Relaxed structures: Pnnm CaCl2(010) on C2/m BiSe2(100)

2 cells of CaCl2(010) on 1 of BiSe2(100), with [001] along [010]; the film is strained by +0.5% and −2.2% in the plane and +1.3% along its normal. The learned potential PET-MAD placed the film on the substrate, for up to three pairs of terminations. DFT then relaxed up to 6 Å on each side of the interface, with the rest of the substrate held and the rest of the film rigid, and the same atoms of each slab alone.

The interface (16 Bi, 12 Ca, 24 Cl and 32 Se atoms), relaxed in r2SCAN+rVV10:
84
Lattice="4.1622 0 0 0 12.1382 0 0 0 60.48" pbc="T T F"
Se 0.021 0.497 7.123
Bi 1.554 4.266 7.859
Se 2.446 6.601 8.33
Bi 2.107 12.075 8.912
Se 0.016 9.944 9.082
Se 3.591 4.073 9.732
Se 0.013 1.92 10.722
Se 0.012 8.915 11.231
Bi 2.103 6.903 11.612
Se 2.044 11.706 12.312
Bi 2.081 2.245 12.851
Se 0 5.174 13.002
Se 2.081 8.134 14.083
Bi 0 11.063 14.234
Se 0 1.593 14.805
Bi 0 6.488 15.394
Se 2.081 4.425 15.733
Se 2.081 11.265 16.387
Se 2.081 9.092 17.353
Se 2.081 3.793 18.007
Bi 0 1.731 18.347
Se 0 6.626 18.935
Bi 0 9.294 19.506
Se 2.081 0.084 19.657
Se 0 3.045 20.739
Bi 2.081 5.973 20.89
Se 2.081 8.642 21.461
Bi 2.081 1.398 22.049
Se 0 11.474 22.389
Se 0 6.176 23.043
Se 0 4.003 24.008
Se 0 10.842 24.662
Bi 2.081 8.78 25.002
Se 2.081 1.536 25.591
Bi 2.081 4.205 26.162
Se 0 7.133 26.312
Se 2.081 10.094 27.394
Bi 0 0.884 27.545
Se 4.138 3.567 28.083
Bi 0.033 8.376 28.714
Se 2.079 6.304 29.169
Se 2.139 1.255 29.615
Se 1.815 11.241 30.554
Se 1.747 5.539 31.383
Bi 3.544 3.297 31.726
Bi 3.751 11.2 32.707
Se 1.703 9.314 33.1
Se 1.704 1.909 33.214
Cl 3.834 4.846 34.209
Cl 3.808 11.506 35.506
Ca 1.754 3.653 35.631
Ca 1.725 9.77 36.017
Cl 3.809 8.14 36.678
Cl 3.834 2.446 36.932
Cl 1.742 5.34 37.816
Cl 1.738 11.196 38.289
Ca 3.821 0.648 39.035
Ca 3.822 6.676 39.014
Cl 1.741 2.034 40.104
Cl 1.741 8.103 40.104
Cl 3.821 5.072 41.205
Cl 3.821 11.141 41.205
Ca 1.739 3.662 42.291
Ca 1.739 9.731 42.291
Cl 3.819 2.251 43.378
Cl 3.819 8.32 43.378
Cl 1.739 5.282 44.486
Cl 1.739 11.351 44.486
Ca 3.821 0.625 45.57
Ca 3.821 6.694 45.57
Cl 1.741 2.034 46.659
Cl 1.741 8.103 46.659
Cl 3.821 5.072 47.76
Cl 3.821 11.141 47.76
Ca 1.739 3.665 48.836
Ca 1.739 9.734 48.836
Cl 3.82 2.176 49.828
Cl 3.82 8.245 49.828
Cl 1.741 5.146 51.115
Cl 1.741 11.215 51.115
Ca 3.822 0.675 52.066
Ca 3.822 6.744 52.066
Cl 1.741 1.703 53.36
Cl 1.741 7.772 53.36

The strained slab of Pnnm CaCl2(010) alone (12 Ca and 24 Cl atoms), relaxed in r2SCAN+rVV10:
36
Lattice="4.1622 0 0 0 12.1382 0 0 0 32" pbc="T T F"
Cl 3.831 4.744 6.578
Cl 3.83 10.817 6.585
Ca 1.749 3.699 7.855
Ca 1.748 9.769 7.857
Cl 3.831 2.105 8.812
Cl 3.83 8.171 8.808
Cl 1.747 5.195 10.096
Cl 1.747 11.266 10.097
Ca 3.827 0.616 11.084
Ca 3.826 6.685 11.084
Cl 1.746 2.02 12.166
Cl 1.746 8.089 12.166
Cl 3.826 5.058 13.267
Cl 3.826 11.127 13.267
Ca 1.744 3.649 14.353
Ca 1.744 9.718 14.353
Cl 3.824 2.237 15.44
Cl 3.824 8.306 15.44
Cl 1.744 5.269 16.548
Cl 1.744 11.338 16.548
Ca 3.826 0.611 17.633
Ca 3.826 6.68 17.633
Cl 1.746 2.02 18.721
Cl 1.746 8.089 18.721
Cl 3.826 5.058 19.822
Cl 3.826 11.127 19.822
Ca 1.744 3.651 20.899
Ca 1.744 9.72 20.899
Cl 3.825 2.162 21.891
Cl 3.825 8.231 21.891
Cl 1.746 5.132 23.177
Cl 1.746 11.201 23.177
Ca 3.828 0.661 24.128
Ca 3.828 6.73 24.128
Cl 1.746 1.689 25.422
Cl 1.746 7.758 25.422
